Relaxed point defects in Ca2MgO3 (P-3m1)

Each is one defect in a periodic cell, named by the atoms that it adds and removes. Nearby atoms may have rearranged, and its site needn't be the most stable one. Unless it was free, the lattice is the bulk crystal's, which may come from another functional.

One O vacancy (Ca18Mg9O26, charge +2), loosely relaxed in r2SCAN:
53
Lattice="-9.7709 0 0 -4.8854 -8.4618 0 -4.8854 2.8206 7.999" pbc="T T T"
Mg -4.884 -8.44 0.015
Mg -13.042 -5.652 0.013
Mg -6.497 -5.653 0.013
Mg -11.612 -8.337 0.1
Mg -7.925 -8.339 0.1
Mg -4.885 -3.072 0.099
O -9.769 -7.579 1.068
O -11.41 -4.711 1.145
O -8.127 -4.711 1.145
O -9.766 -1.865 1.144
O -6.464 -1.854 1.067
O -3.302 -1.853 1.065
O -13.054 -7.505 1.202
O -6.482 -7.506 1.201
O -4.883 -4.735 1.202
Ca -4.883 -0.941 2.539
Ca -14.654 -6.58 2.618
Ca -11.388 -6.563 2.583
Ca -8.151 -6.563 2.58
Ca -13.003 -3.764 2.58
Ca -9.769 -3.761 2.557
Ca -6.533 -3.762 2.58
Ca -11.384 -0.959 2.581
Ca -8.151 -0.957 2.583
O -16.268 -5.65 4.043
O -13.041 -5.65 4.044
O -9.767 -5.65 3.98
O -11.405 -2.817 3.981
O -8.131 -2.818 3.979
O -4.882 -2.817 3.986
O -9.768 0.017 4.043
O -6.507 -0.002 3.985
O -3.258 -0.003 3.984
Ca -14.655 -4.601 5.331
Ca -11.484 0.89 5.33
Ca -8.05 0.888 5.332
Ca -11.38 -4.695 5.401
Ca -8.154 -4.693 5.401
Ca -13.016 -1.884 5.416
Ca -9.765 -1.9 5.4
Ca -6.52 -1.886 5.416
Ca -4.883 0.95 5.417
O -16.28 -3.805 6.83
O -13.027 -3.804 6.83
O -14.654 -0.94 6.815
O -11.357 -0.915 6.829
O -8.176 -0.915 6.83
O -12.983 1.899 6.83
O -6.551 1.898 6.831
O -9.769 -3.762 6.853
Mg -14.652 -2.827 7.984
Mg -13.018 0.007 7.981
Mg -6.518 0.004 7.983

One Ca vacancy (Ca17Mg9O27, charge -2), loosely relaxed in r2SCAN:
53
Lattice="-9.7709 0 0 -4.8854 -8.4618 0 -4.8854 2.8206 7.999" pbc="T T T"
Mg -14.661 -8.384 0.077
Mg -13.095 -5.675 0.077
Mg -6.453 -5.679 0.074
O -12.945 -7.571 1.065
O -6.604 -7.572 1.066
O -4.891 -4.601 1.064
O -9.773 -7.51 1.173
O -11.409 -4.705 1.168
O -8.137 -4.707 1.166
O -9.775 -1.871 1.166
O -6.527 -1.889 1.174
O -3.251 -1.885 1.175
Ca -11.49 -6.581 2.586
Ca -8.061 -6.579 2.586
Ca -13.074 -3.837 2.583
Ca -9.774 -3.76 2.587
Ca -6.478 -3.837 2.588
Ca -11.358 -0.867 2.587
Ca -8.191 -0.866 2.584
Ca -4.891 -0.939 2.564
O -9.775 -5.641 3.991
O -11.405 -2.823 3.992
O -8.145 -2.819 3.991
O -4.888 -2.814 3.987
O -6.513 -0.005 3.99
O -3.267 -0.004 3.987
O -12.931 -5.581 4.094
O -6.615 -5.587 4.091
O -9.773 -0.114 4.094
Ca -14.663 -4.737 5.345
Ca -11.373 0.957 5.345
Ca -8.175 0.96 5.344
Ca -11.388 -4.696 5.439
Ca -8.154 -4.695 5.436
Ca -13.019 -1.886 5.412
Ca -9.775 -1.895 5.436
Ca -6.527 -1.891 5.411
Ca -4.889 0.955 5.41
O -16.259 -3.754 6.813
O -13.064 -3.755 6.807
O -14.661 -0.938 6.826
O -11.424 -0.917 6.81
O -8.124 -0.917 6.809
O -13.022 1.85 6.811
O -9.774 1.88 6.839
O -6.527 1.85 6.811
O -9.772 -3.76 6.879
Mg -13.029 -5.639 7.995
Mg -14.659 -2.849 7.986
Mg -13.007 0.015 7.987
Mg -9.774 -0.003 7.996
Mg -6.544 0.015 7.987
Mg -11.405 2.82 7.998

One Mg vacancy (Ca18Mg8O27, charge -1, atomic moments summing to 0.9 μB), relaxed in r2SCAN:
53
Lattice="-9.7709 0 0 -4.8854 -8.4618 0 -4.8854 2.8206 7.999" pbc="T T T"
Mg -8.142 -8.458 0.001
Mg -13.02 -5.635 0
Mg -9.768 -5.64 0.01
Mg -6.518 -5.637 0.002
O -9.77 -7.516 1.172
O -12.86 -7.422 1.209
O -6.681 -7.421 1.214
O -11.393 -4.699 1.172
O -8.145 -4.698 1.171
O -4.883 -4.682 1.17
O -9.77 -2.07 1.207
O -6.495 -1.888 1.169
O -3.268 -1.888 1.169
Ca -14.658 -6.606 2.458
Ca -11.377 -0.919 2.46
Ca -8.16 -0.925 2.46
Ca -11.366 -6.563 2.635
Ca -8.171 -6.561 2.635
Ca -13.021 -3.762 2.593
Ca -9.767 -3.794 2.636
Ca -6.518 -3.762 2.593
Ca -4.883 -0.931 2.592
O -9.764 -0.002 3.905
O -13.027 -5.635 3.999
O -6.508 -5.633 3.998
O -11.401 -2.818 3.997
O -8.135 -2.818 3.998
O -4.883 -2.819 3.998
O -6.509 -0.002 3.996
O -3.258 -0.004 3.997
O -9.772 -5.635 4.091
Ca -14.653 -4.707 5.403
Ca -13.018 -1.875 5.402
Ca -6.516 -1.875 5.402
Ca -9.77 -1.844 5.359
Ca -11.366 0.924 5.36
Ca -8.17 0.926 5.361
Ca -11.376 -4.712 5.536
Ca -8.16 -4.718 5.536
Ca -4.879 0.969 5.537
O -16.268 -3.748 6.826
O -13.041 -3.748 6.826
O -9.766 -3.567 6.789
O -14.654 -0.955 6.826
O -11.392 -0.939 6.824
O -8.144 -0.938 6.823
O -12.856 1.783 6.781
O -6.677 1.786 6.785
O -9.767 1.878 6.824
Mg -13.02 0.001 7.993
Mg -9.769 0.002 7.985
Mg -6.516 -0.001 7.995
Mg -11.393 2.819 7.995

One interstitial O atom (Ca18Mg9O28, charge -2), loosely relaxed in r2SCAN:
55
Lattice="-9.7709 0 0 -4.8854 -8.4618 0 -4.8854 2.8206 7.999" pbc="T T T"
Mg -11.347 -8.392 0.019
Mg -8.191 -8.393 0.02
Mg -12.942 -5.634 0.02
Mg -6.6 -5.636 0.021
Mg -11.364 -2.901 0.02
Mg -8.179 -2.903 0.02
Mg -4.885 -2.822 0.025
O -12.651 -7.304 1.062
O -6.889 -7.306 1.068
O -9.772 -2.319 1.064
O -9.77 -7.515 1.169
O -11.392 -4.708 1.168
O -8.149 -4.708 1.168
O -4.884 -4.666 1.155
O -6.48 -1.901 1.156
O -3.288 -1.901 1.156
O -9.766 -0.004 1.786
Ca -14.657 -6.573 2.559
Ca -11.362 -6.562 2.622
Ca -8.181 -6.561 2.623
Ca -13.013 -3.772 2.566
Ca -9.771 -3.806 2.623
Ca -6.527 -3.772 2.567
Ca -11.408 -0.947 2.56
Ca -8.13 -0.949 2.561
Ca -4.884 -0.926 2.568
O -4.885 -2.823 3.944
O -13.004 -5.631 4.017
O -6.537 -5.631 4.017
O -11.398 -2.85 4.017
O -8.143 -2.849 4.016
O -6.49 0.012 4.016
O -3.28 0.013 4.017
O -9.77 -5.642 4.091
O -9.773 0.001 4.339
Ca -14.655 -4.709 5.366
Ca -11.406 -4.699 5.447
Ca -8.13 -4.696 5.446
Ca -13.022 -1.88 5.365
Ca -6.518 -1.88 5.367
Ca -4.885 0.928 5.446
Ca -9.769 -1.898 5.459
Ca -11.413 0.946 5.464
Ca -8.127 0.946 5.46
O -16.222 -3.727 6.735
O -13.087 -3.728 6.736
O -14.655 -1.012 6.735
O -9.771 -3.782 6.859
O -11.441 -0.967 6.861
O -8.102 -0.964 6.861
O -13.048 1.891 6.861
O -9.769 1.926 6.861
O -6.495 1.89 6.86
Mg -9.766 -5.641 7.937
Mg -14.656 -2.822 7.966

One interstitial O atom (Ca18Mg9O28, charge -1, atomic moments summing to 0.9 μB), loosely relaxed in r2SCAN:
55
Lattice="-9.7709 0 0 -4.8854 -8.4618 0 -4.8854 2.8206 7.999" pbc="T T T"
Mg -11.404 -8.371 0.041
Mg -8.186 -8.382 0.021
Mg -12.969 -5.594 0.034
Mg -9.781 -5.625 0.001
Mg -6.595 -5.616 0.024
Mg -11.439 -2.882 0.017
Mg -8.184 -2.857 0.033
Mg -4.911 -2.798 0.025
O -6.759 -7.345 1.115
O -12.756 -7.242 1.144
O -9.867 -2.323 1.125
O -9.77 -7.509 1.18
O -11.384 -4.693 1.169
O -8.154 -4.695 1.178
O -4.89 -4.692 1.158
O -6.509 -1.886 1.181
O -3.277 -1.886 1.162
O -9.602 -0.321 1.526
Ca -14.635 -6.706 2.493
Ca -11.355 -6.552 2.641
Ca -8.162 -6.566 2.623
Ca -13.029 -3.781 2.57
Ca -6.497 -3.797 2.576
Ca -11.388 -0.942 2.56
Ca -4.862 -0.932 2.578
Ca -9.767 -3.831 2.674
Ca -8.023 -0.982 2.696
O -16.28 -5.65 3.996
O -13.031 -5.643 4.003
O -8.13 -2.851 4.036
O -11.405 -2.827 4.011
O -4.885 -2.818 3.972
O -6.469 0.02 4.048
O -3.261 0.009 4.01
O -9.763 -5.644 4.096
O -9.77 0.009 4.188
Ca -14.66 -4.714 5.382
Ca -11.442 -4.68 5.405
Ca -8.107 -4.692 5.43
Ca -13.025 -1.87 5.391
Ca -9.776 -1.874 5.449
Ca -6.498 -1.885 5.415
Ca -4.875 0.924 5.446
Ca -11.407 0.954 5.448
Ca -8.143 0.956 5.45
O -9.788 -3.752 6.813
O -16.243 -3.738 6.781
O -13.074 -3.731 6.782
O -14.652 -0.98 6.782
O -6.514 1.913 6.836
O -11.427 -0.938 6.86
O -8.123 -0.947 6.857
O -13.063 1.913 6.857
O -9.779 1.909 6.863
Mg -9.842 -5.545 7.762

One interstitial Ca atom (Ca19Mg9O27, charge +2), relaxed in r2SCAN:
55
Lattice="-9.7709 0 0 -4.8854 -8.4618 0 -4.8854 2.8206 7.999" pbc="T T T"
Mg -6.514 -5.632 0.018
Mg -11.401 -2.786 0.038
Mg -8.142 -2.833 0.019
Mg -4.891 -2.83 0.018
Mg -9.807 -0.022 0.043
Mg -3.225 -0.018 0.043
Ca -11.404 -6.604 0.519
O -13.13 -7.59 1.208
O -9.669 -7.577 1.209
O -6.515 -7.513 1.157
O -8.076 -4.663 1.193
O -4.951 -4.665 1.193
O -11.4 -4.609 1.199
O -6.515 -1.965 1.196
O -9.767 -1.892 1.156
O -3.267 -1.891 1.156
Ca -11.402 -0.942 2.546
Ca -14.676 -6.585 2.603
Ca -8.124 -6.583 2.605
Ca -13.037 -3.747 2.604
Ca -9.765 -3.748 2.604
Ca -8.155 -0.961 2.606
Ca -4.877 -0.957 2.603
Ca -6.515 -3.764 2.658
Ca -11.399 -6.579 3.011
O -16.285 -5.669 4.001
O -14.635 -2.809 3.999
O -11.401 -2.831 3.979
O -8.166 -2.812 3.999
O -9.766 0.002 3.98
O -3.266 0.001 3.98
O -13.038 -5.636 4.059
O -9.763 -5.636 4.058
O -6.517 -0.009 4.054
Ca -12.993 -1.862 5.33
Ca -9.808 -1.862 5.328
Ca -11.401 0.894 5.325
Ca -14.642 -4.711 5.396
Ca -8.16 -4.713 5.396
Ca -6.514 -1.858 5.393
Ca -11.4 -4.664 5.484
Ca -8.176 0.923 5.481
Ca -4.856 0.921 5.481
O -16.289 -3.752 6.511
O -12.994 -3.719 6.841
O -9.807 -3.719 6.841
O -14.603 -0.929 6.84
O -11.399 -0.941 6.831
O -8.197 -0.926 6.838
O -13.014 1.824 6.838
O -9.793 1.827 6.839
O -6.516 1.88 6.854
Mg -14.171 -2.538 7.871
Mg -8.63 -2.533 7.865
Mg -11.405 2.229 7.864

One interstitial Mg atom (Ca18Mg10O27, charge +2), loosely relaxed in r2SCAN:
55
Lattice="-9.7709 0 0 -4.8854 -8.4618 0 -4.8854 2.8206 7.999" pbc="T T T"
Mg -6.514 -5.623 0.012
Mg -8.13 -2.837 0.01
Mg -4.902 -2.835 0.01
Mg -1.631 -2.787 0.01
Mg -3.233 -0.015 0.013
Mg -0.025 -0.016 0.014
Mg -11.402 -6.592 0.538
O -12.962 -7.495 1.17
O -9.837 -7.487 1.171
O -6.515 -7.515 1.161
O -11.404 -4.789 1.174
O -8.091 -4.673 1.183
O -4.939 -4.674 1.182
O -9.765 -1.89 1.161
O -6.516 -1.95 1.183
O -3.267 -1.888 1.161
Ca -14.661 -6.58 2.602
Ca -8.139 -6.579 2.603
Ca -13.039 -3.76 2.605
Ca -9.766 -3.76 2.605
Ca -6.514 -3.765 2.642
Ca -8.144 -0.951 2.604
Ca -4.889 -0.952 2.604
Ca -11.402 -0.942 2.552
Ca -11.401 -6.584 2.989
O -16.286 -5.656 4.007
O -14.65 -2.818 4.009
O -11.401 -2.836 3.97
O -8.152 -2.819 4.007
O -9.762 0.003 3.97
O -3.27 0.004 3.97
O -13.051 -5.629 4.068
O -9.749 -5.63 4.067
O -6.516 -0.029 4.066
Ca -13.002 -1.867 5.33
Ca -9.799 -1.868 5.329
Ca -11.401 0.903 5.328
Ca -14.654 -4.706 5.424
Ca -8.146 -4.705 5.424
Ca -6.515 -1.878 5.424
Ca -11.399 -4.667 5.475
Ca -8.176 0.92 5.472
Ca -4.856 0.919 5.474
O -16.286 -3.757 6.702
O -11.4 -0.944 6.818
O -8.191 -0.934 6.848
O -13.011 1.833 6.85
O -9.794 1.833 6.849
O -6.516 1.878 6.847
O -13.002 -3.725 6.852
O -9.798 -3.723 6.853
O -14.611 -0.937 6.852
Mg -14.25 -2.586 7.903
Mg -8.55 -2.579 7.899
Mg -11.403 2.331 7.9

O in place of one Ca atom (Ca17Mg9O28, charge +2), loosely relaxed in r2SCAN:
54
Lattice="-9.7709 0 0 -4.8854 -8.4618 0 -4.8854 2.8206 7.999" pbc="T T T"
Mg -9.771 -5.679 0.024
Mg -8.131 -2.812 0.006
Mg -1.643 -2.805 0.008
O -4.885 -4.529 1.02
O -9.769 -7.544 1.166
O -11.432 -4.709 1.175
O -8.102 -4.712 1.166
O -9.768 -1.87 1.17
O -6.537 -1.814 1.155
O -3.239 -1.813 1.155
O -13.485 -7.379 1.273
O -6.052 -7.384 1.297
O -14.648 -6.962 2.024
Ca -11.444 -6.561 2.624
Ca -8.098 -6.556 2.625
Ca -13.075 -3.809 2.595
Ca -9.767 -3.772 2.583
Ca -6.472 -3.817 2.601
Ca -11.374 -0.96 2.638
Ca -8.172 -0.956 2.643
Ca -4.89 -0.944 2.593
O -9.771 -5.661 3.988
O -14.656 -2.82 4.016
O -11.399 -2.821 4.004
O -8.14 -2.819 4.003
O -6.522 0 3.984
O -3.254 0.001 3.984
O -12.925 -5.581 4.092
O -6.615 -5.589 4.087
O -9.777 -0.114 4.097
Ca -14.667 -4.725 5.33
Ca -8.141 0.949 5.349
Ca -11.403 0.958 5.347
Ca -8.153 -4.679 5.448
Ca -13.035 -1.898 5.431
Ca -9.765 -1.898 5.434
Ca -6.505 -1.895 5.429
Ca -4.887 0.925 5.399
Ca -11.377 -4.679 5.454
O -14.657 -0.941 6.847
O -11.424 -0.903 6.823
O -8.117 -0.908 6.823
O -9.772 1.857 6.791
O -16.323 -3.808 6.943
O -12.994 -3.811 6.934
O -9.775 -3.72 6.896
O -13.028 1.915 6.891
O -6.515 1.911 6.889
Mg -14.66 2.648 7.917
Mg -11.248 2.714 7.895
Mg -8.297 2.718 7.893
Mg -11.363 -2.658 7.979
Mg -8.176 -2.647 7.991
Mg -9.769 0.054 7.965

O in place of one Ca atom (Ca17Mg9O28, charge -2), loosely relaxed in r2SCAN:
54
Lattice="-9.7709 0 0 -4.8854 -8.4618 0 -4.8854 2.8206 7.999" pbc="T T T"
Mg -14.651 -8.419 0.083
Mg -6.482 -5.661 0.086
Mg -3.363 -5.698 0.091
O -12.936 -7.613 1.002
O -4.924 -4.574 1.003
O -6.618 -7.581 1.051
O -6.546 -1.897 1.15
O -9.799 -7.528 1.155
O -11.447 -4.727 1.152
O -8.158 -4.718 1.151
O -9.794 -1.885 1.151
O -3.277 -1.901 1.157
Ca -11.51 -6.601 2.545
Ca -13.105 -3.848 2.542
Ca -4.919 -0.955 2.544
Ca -8.093 -6.593 2.574
Ca -6.498 -3.855 2.572
Ca -9.799 -3.776 2.587
Ca -11.386 -0.888 2.572
Ca -8.22 -0.867 2.571
O -13.737 -6.081 3.391
O -9.788 -5.647 3.992
O -11.416 -2.833 3.99
O -8.157 -2.825 3.977
O -4.899 -2.842 3.962
O -6.542 -0.001 3.966
O -3.302 -0.026 3.962
O -6.699 -5.591 4.082
O -9.828 -0.184 4.082
O -12.711 -5.447 4.237
Ca -14.689 -4.76 5.304
Ca -11.401 0.942 5.306
Ca -8.21 0.947 5.304
Ca -8.164 -4.698 5.439
Ca -13.038 -1.903 5.391
Ca -9.781 -1.9 5.441
Ca -6.54 -1.897 5.392
Ca -4.911 0.941 5.39
Ca -11.296 -4.643 5.555
O -16.236 -3.769 6.769
O -13.069 -3.763 6.801
O -14.684 -0.955 6.812
O -11.456 -0.921 6.784
O -8.129 -0.894 6.767
O -13.048 1.827 6.784
O -6.541 1.846 6.802
O -9.789 1.872 6.796
O -9.756 -3.749 6.903
Mg -13.041 -5.647 7.975
Mg -14.668 -2.868 7.955
Mg -13.029 0.002 7.962
Mg -9.805 0.006 7.966
Mg -6.565 0.011 7.956
Mg -11.412 2.795 7.964

O in place of one Ca atom (Ca17Mg9O28, charge -4), relaxed in r2SCAN:
54
Lattice="-9.7709 0 0 -4.8854 -8.4618 0 -4.8854 2.8206 7.999" pbc="T T T"
Mg -6.469 -5.704 0.091
Mg -9.778 0.005 0.095
Mg -13.195 -5.714 0.18
O -4.944 -4.454 0.616
O -12.935 -7.633 1.062
O -6.623 -7.619 1.071
O -6.517 -1.873 1.138
O -3.264 -1.871 1.149
O -9.78 -7.53 1.158
O -11.414 -4.733 1.163
O -8.138 -4.737 1.153
O -9.77 -1.916 1.203
Ca -6.356 -3.994 2.538
Ca -11.539 -6.582 2.613
Ca -8.069 -6.594 2.597
Ca -13.105 -3.906 2.572
Ca -9.758 -3.794 2.619
Ca -4.901 -0.957 2.554
Ca -11.361 -0.904 2.603
Ca -8.178 -0.926 2.604
O -14.557 -5.417 2.883
O -9.768 -5.656 3.982
O -11.373 -2.822 4.03
O -8.175 -2.827 4.039
O -4.884 -2.756 3.983
O -6.499 -0.045 3.963
O -3.288 -0.037 3.957
O -9.771 -0.148 4.109
O -6.887 -5.664 4.228
O -12.602 -5.688 4.32
Ca -14.631 -4.9 5.045
Ca -11.409 0.942 5.331
Ca -13.052 -1.929 5.391
Ca -6.502 -1.948 5.399
Ca -8.131 0.924 5.357
Ca -4.895 0.943 5.393
Ca -11.307 -4.657 5.521
Ca -8.189 -4.671 5.51
Ca -9.771 -1.85 5.55
O -11.559 -0.865 6.7
O -8.006 -0.877 6.736
O -16.225 -3.8 6.798
O -13.036 -3.765 6.822
O -14.666 -0.96 6.829
O -13.075 1.83 6.844
O -9.768 1.864 6.8
O -9.763 -3.795 6.947
O -6.459 1.829 6.875
Mg -16.284 -5.626 7.965
Mg -13.025 -5.634 7.963
Mg -14.67 -2.915 7.957
Mg -13.001 -0.015 7.966
Mg -6.534 -0.022 7.973
Mg -9.775 0.148 7.952

O in place of one Ca atom (Ca17Mg9O28, charge +1, atomic moments summing to 0.9 μB), loosely relaxed in r2SCAN:
54
Lattice="-9.7709 0 0 -4.8854 -8.4618 0 -4.8854 2.8206 7.999" pbc="T T T"
Mg -9.772 -5.682 0.021
Mg -8.129 -2.815 0.004
Mg -1.642 -2.814 0.001
O -4.887 -4.532 1.041
O -9.771 -7.548 1.167
O -11.433 -4.711 1.175
O -8.108 -4.713 1.172
O -9.772 -1.861 1.167
O -6.536 -1.806 1.153
O -3.235 -1.808 1.152
O -13.49 -7.381 1.312
O -6.046 -7.382 1.321
O -14.651 -6.98 2.059
Ca -11.442 -6.546 2.632
Ca -8.102 -6.544 2.633
Ca -13.074 -3.826 2.603
Ca -9.767 -3.773 2.583
Ca -6.474 -3.825 2.604
Ca -11.383 -0.972 2.634
Ca -8.161 -0.972 2.634
Ca -4.887 -0.948 2.593
O -9.774 -5.657 3.998
O -14.656 -2.816 4.02
O -11.397 -2.817 4.003
O -8.144 -2.813 4.005
O -6.521 0.001 3.983
O -3.252 -0.001 3.98
O -12.919 -5.59 4.093
O -6.621 -5.591 4.089
O -9.771 -0.109 4.067
Ca -14.66 -4.742 5.314
Ca -11.4 0.96 5.339
Ca -8.145 0.957 5.341
Ca -8.158 -4.675 5.449
Ca -13.028 -1.899 5.434
Ca -9.772 -1.896 5.434
Ca -6.51 -1.898 5.434
Ca -4.882 0.926 5.398
Ca -11.381 -4.671 5.453
O -14.655 -0.938 6.836
O -11.424 -0.898 6.811
O -8.119 -0.902 6.811
O -9.772 1.849 6.792
O -16.317 -3.809 6.934
O -12.997 -3.813 6.936
O -9.77 -3.709 6.88
O -13.028 1.914 6.888
O -6.515 1.913 6.887
Mg -14.657 2.672 7.909
Mg -11.243 2.717 7.887
Mg -8.301 2.716 7.886
Mg -11.342 -2.647 7.985
Mg -8.198 -2.646 7.991
Mg -9.771 0.035 7.969

O in place of one Ca atom (Ca17Mg9O28, charge -1, atomic moments summing to 0.9 μB), loosely relaxed in r2SCAN:
54
Lattice="-9.7709 0 0 -4.8854 -8.4618 0 -4.8854 2.8206 7.999" pbc="T T T"
Mg -14.677 -8.416 0.083
Mg -6.462 -5.662 0.086
Mg -3.354 -5.663 0.069
O -6.612 -7.578 1.047
O -4.918 -4.571 1.005
O -12.955 -7.569 1.052
O -9.782 -7.527 1.149
O -8.154 -4.721 1.149
O -9.794 -1.877 1.145
O -11.433 -4.72 1.157
O -6.543 -1.878 1.155
O -3.273 -1.891 1.151
Ca -11.415 -6.613 2.503
Ca -13.099 -3.803 2.505
Ca -6.488 -3.829 2.55
Ca -8.071 -6.599 2.551
Ca -9.789 -3.763 2.573
Ca -4.904 -0.954 2.552
Ca -11.384 -0.89 2.572
Ca -8.22 -0.881 2.585
O -13.843 -6.121 3.353
O -9.798 -5.646 3.99
O -11.428 -2.867 3.988
O -8.15 -2.846 3.984
O -4.895 -2.847 3.973
O -6.542 0.016 3.965
O -3.293 -0.007 3.971
O -6.606 -5.59 4.074
O -12.835 -5.511 4.145
O -9.825 -0.2 4.094
Ca -11.389 0.925 5.333
Ca -8.219 0.902 5.346
Ca -14.716 -4.7 5.411
Ca -8.157 -4.706 5.44
Ca -13.033 -1.894 5.389
Ca -9.789 -1.917 5.446
Ca -6.539 -1.887 5.391
Ca -4.906 0.937 5.4
Ca -11.332 -4.666 5.523
O -16.275 -3.759 6.804
O -13.07 -3.774 6.782
O -14.679 -0.953 6.813
O -11.455 -0.923 6.79
O -8.129 -0.919 6.781
O -6.553 1.848 6.78
O -13.04 1.854 6.806
O -9.789 1.879 6.799
O -9.761 -3.776 6.876
Mg -14.662 -2.83 7.971
Mg -13.027 0.005 7.972
Mg -9.811 0.004 7.957
Mg -6.549 0.012 7.961
Mg -11.408 2.779 7.973
Mg -8.149 2.803 7.979

O in place of one Ca atom (Ca17Mg9O28, charge -3, atomic moments summing to 0.9 μB), loosely relaxed in r2SCAN:
54
Lattice="-9.7709 0 0 -4.8854 -8.4618 0 -4.8854 2.8206 7.999" pbc="T T T"
Mg -6.618 -5.753 0.042
Mg -9.831 -5.701 0.002
Mg -9.772 -0.05 0.066
Mg -13.448 -5.833 0.403
O -5.157 -4.486 0.657
O -12.925 -7.716 1.043
O -6.645 -7.6 1.082
O -9.798 -7.523 1.179
O -11.369 -4.69 1.191
O -8.148 -4.738 1.166
O -9.769 -1.907 1.19
O -6.511 -1.901 1.161
O -3.267 -1.876 1.178
O -14.133 -5.565 2.331
Ca -6.332 -3.992 2.533
Ca -11.609 -6.557 2.603
Ca -8.115 -6.593 2.602
Ca -9.724 -3.785 2.622
Ca -12.964 -3.743 2.631
Ca -11.328 -0.852 2.605
Ca -8.165 -0.942 2.611
Ca -4.92 -0.941 2.57
O -9.769 -5.659 4.005
O -11.356 -2.81 4.04
O -8.14 -2.844 4.037
O -4.886 -2.816 3.973
O -6.515 -0.025 3.983
O -3.279 -0.023 3.959
O -6.689 -5.612 4.122
O -9.752 -0.135 4.115
O -12.797 -5.605 4.28
Ca -14.629 -4.783 5.267
Ca -11.386 0.958 5.317
Ca -13.055 -1.898 5.395
Ca -6.541 -1.932 5.445
Ca -8.141 0.941 5.363
Ca -4.897 0.927 5.396
Ca -11.318 -4.691 5.491
Ca -8.141 -4.687 5.492
Ca -9.764 -1.876 5.559
O -11.547 -0.848 6.676
O -16.151 -3.835 6.767
O -13.038 -3.756 6.826
O -14.677 -0.962 6.826
O -8.082 -0.831 6.786
O -13.051 1.82 6.795
O -9.765 1.878 6.834
O -9.782 -3.834 6.942
O -6.476 1.831 6.859
Mg -16.265 -5.638 7.98
Mg -12.984 -0.006 7.962
Mg -6.531 -0.038 7.985
Mg -9.769 0.128 7.958
Mg -8.141 2.805 7.996

O in place of one Mg atom (Ca18Mg8O28, charge +2), loosely relaxed in r2SCAN:
54
Lattice="-9.7709 0 0 -4.8854 -8.4618 0 -4.8854 2.8206 7.999" pbc="T T T"
O -9.726 -0.008 0.054
O -12.994 -7.499 1.093
O -6.534 -7.505 1.101
O -9.768 -1.98 1.128
O -9.773 -7.522 1.168
O -11.402 -4.71 1.168
O -8.143 -4.709 1.171
O -4.886 -4.704 1.155
O -6.519 -1.877 1.151
O -3.25 -1.878 1.154
Ca -14.66 -6.564 2.534
Ca -8.139 -0.951 2.525
Ca -11.403 -0.948 2.528
Ca -11.37 -6.567 2.626
Ca -8.163 -6.576 2.615
Ca -13.035 -3.757 2.593
Ca -9.774 -3.806 2.633
Ca -6.507 -3.755 2.589
Ca -4.884 -0.95 2.59
O -9.773 0.01 3.945
O -13.019 -5.654 3.993
O -9.767 -5.65 4.034
O -6.525 -5.652 3.995
O -11.385 -2.82 3.994
O -8.156 -2.821 3.987
O -4.886 -2.821 3.999
O -6.525 0.009 3.984
O -3.247 0.011 3.993
Ca -14.654 -4.695 5.4
Ca -13.03 -1.888 5.4
Ca -6.509 -1.885 5.398
Ca -9.768 -1.834 5.351
Ca -11.378 0.932 5.368
Ca -8.168 0.927 5.363
Ca -11.398 -4.701 5.475
Ca -8.14 -4.69 5.469
Ca -4.89 0.927 5.464
O -16.288 -3.765 6.838
O -13.021 -3.766 6.839
O -9.768 -3.631 6.834
O -14.653 -0.941 6.832
O -11.395 -0.928 6.817
O -8.146 -0.93 6.815
O -9.773 1.875 6.815
O -6.581 1.832 6.861
O -12.989 1.854 6.888
Mg -16.22 -5.645 7.985
Mg -14.651 -2.823 7.992
Mg -11.409 -2.768 7.982
Mg -8.13 -2.758 7.977
Mg -12.998 -0.053 7.994
Mg -9.774 0.003 7.996
Mg -6.548 -0.046 7.986
Mg -8.189 2.808 7.984

O in place of one Mg atom (Ca18Mg8O28, charge -2), loosely relaxed in r2SCAN:
54
Lattice="-9.7709 0 0 -4.8854 -8.4618 0 -4.8854 2.8206 7.999" pbc="T T T"
Mg -8.191 -8.397 0.047
Mg -9.757 -5.641 0.016
Mg -3.266 -5.642 0.002
Mg -8.117 -2.812 0.004
Mg -6.515 -0.011 0
Mg -11.366 -2.92 0.051
O -9.771 -7.513 1.181
O -12.852 -7.419 1.226
O -11.398 -4.703 1.184
O -8.145 -4.701 1.181
O -4.877 -4.664 1.196
O -9.772 -2.113 1.24
O -6.476 -1.89 1.194
O -3.281 -1.885 1.205
O -6.723 -7.398 1.266
Ca -14.665 -6.617 2.432
Ca -11.356 -0.909 2.429
Ca -8.184 -0.922 2.425
Ca -11.371 -6.565 2.633
Ca -13.026 -3.755 2.606
Ca -6.528 -3.766 2.612
Ca -4.885 -0.922 2.621
Ca -8.179 -6.542 2.671
Ca -9.754 -3.797 2.658
O -9.752 0.015 3.878
O -16.276 -5.625 4.009
O -13.036 -5.625 4.008
O -14.651 -2.814 4.016
O -11.409 -2.788 3.994
O -8.128 -2.815 4.006
O -13.026 -0.005 4.013
O -6.509 -0.002 4.01
O -9.787 -5.64 4.074
Ca -9.76 -1.815 5.345
Ca -11.347 0.924 5.348
Ca -8.194 0.914 5.302
Ca -14.681 -4.708 5.411
Ca -13.016 -1.856 5.417
Ca -6.533 -1.879 5.408
Ca -11.394 -4.646 5.463
Ca -8.249 -4.756 5.634
Ca -4.851 0.988 5.557
O -13.047 -3.756 6.835
O -16.27 -3.747 6.835
O -9.727 -3.443 6.783
O -14.655 -0.967 6.839
O -11.383 -0.931 6.822
O -8.12 -0.894 6.833
O -12.744 1.748 6.791
O -9.725 1.884 6.826
O -6.771 1.655 6.854
O -10.471 -5.898 7.02
Mg -11.366 -2.838 7.995
Mg -9.753 0.014 7.996
